Relaxed structures: ZnTi4As4Se

Films of ZnTi4As4Se with (001) faces were cut to different thicknesses. Each has the bulk's composition, and bare surfaces. Indices refer to the conventional cell of the ordered crystal (I4/mmm). The in-plane lattice was held at the bulk's, and all atoms relaxed.

ZnTi4As4Se (I4/mmm), relaxed in PBEsol (GPAW):
{"group": "I4/mmm", "cell": {"a": 8.738, "c": 5.072}, "sites": [["As", "8j", 0, 0.2864, 0.5], ["Se", "2a", 0, 0, 0], ["Ti", "8i", 0, 0.3105, 0], ["Zn", "2b", 0, 0, 0.5]]}

The (001) surface of ZnTi4As4Se (I4/mmm), 5.1 Å film, relaxed in PBEsol (GPAW):
20
Lattice="8.7381 0 0 0 8.7381 0 0 0 15.5357" pbc="T T F"
As 2.566 0 6.262
As 6.172 0 6.262
As 0 2.566 6.262
Se 4.369 4.369 6.253
As 0 6.172 6.262
Zn 0 0 6.604
Ti 4.369 1.669 6.804
Ti 1.669 4.369 6.804
Ti 7.069 4.369 6.804
Ti 4.369 7.069 6.804
Ti 2.7 0 8.732
Ti 6.038 0 8.732
Ti 0 2.7 8.732
Ti 0 6.038 8.732
Zn 4.369 4.369 8.932
Se 0 0 9.282
As 4.369 1.803 9.274
As 1.803 4.369 9.274
As 6.935 4.369 9.274
As 4.369 6.935 9.274

The (001) surface of ZnTi4As4Se (I4/mmm), 7.6 Å film, relaxed in PBEsol (GPAW):
30
Lattice="8.7381 0 0 0 8.7381 0 0 0 18.0713" pbc="T T F"
Se 4.369 4.369 6.022
Zn 0 0 6.332
As 2.577 0 6.402
As 6.161 0 6.402
As 0 2.577 6.402
As 0 6.161 6.402
Ti 4.369 1.672 6.654
Ti 1.672 4.369 6.654
Ti 7.066 4.369 6.654
Ti 4.369 7.066 6.654
Se 0 0 9.036
Ti 2.659 0 9.036
Ti 6.079 0 9.036
As 4.369 1.891 9.036
Ti 0 2.659 9.036
As 1.891 4.369 9.036
Zn 4.369 4.369 9.036
As 6.847 4.369 9.036
Ti 0 6.079 9.036
As 4.369 6.847 9.036
Ti 4.369 1.672 11.417
Ti 1.672 4.369 11.417
Ti 7.066 4.369 11.417
Ti 4.369 7.066 11.417
Zn 0 0 11.739
As 2.577 0 11.669
As 6.161 0 11.669
As 0 2.577 11.669
As 0 6.161 11.669
Se 4.369 4.369 12.049

The (001) surface of ZnTi4As4Se (I4/mmm), 10.1 Å film, relaxed in PBEsol (GPAW):
40
Lattice="8.7381 0 0 0 8.7381 0 0 0 20.607" pbc="T T F"
Se 4.369 4.369 5.93
Zn 0 0 6.31
As 2.565 0 6.345
As 6.173 0 6.345
As 0 2.565 6.345
As 0 6.173 6.345
Ti 4.369 1.604 6.788
Ti 1.604 4.369 6.788
Ti 7.134 4.369 6.788
Ti 4.369 7.134 6.788
Zn 4.369 4.369 8.386
Se 0 0 8.87
Ti 2.746 0 8.947
Ti 5.992 0 8.947
Ti 0 2.746 8.947
Ti 0 5.992 8.947
As 4.369 1.956 9.176
As 1.956 4.369 9.176
As 6.782 4.369 9.176
As 4.369 6.782 9.176
As 2.413 0 11.431
As 6.325 0 11.431
As 0 2.413 11.431
As 0 6.325 11.431
Ti 4.369 1.623 11.66
Ti 1.623 4.369 11.66
Se 4.369 4.369 11.737
Ti 7.115 4.369 11.66
Ti 4.369 7.115 11.66
Zn 0 0 12.221
Ti 2.765 0 13.819
Ti 5.973 0 13.819
Ti 0 2.765 13.819
Ti 0 5.973 13.819
As 4.369 1.804 14.262
As 1.804 4.369 14.262
Zn 4.369 4.369 14.297
As 6.934 4.369 14.262
As 4.369 6.934 14.262
Se 0 0 14.677
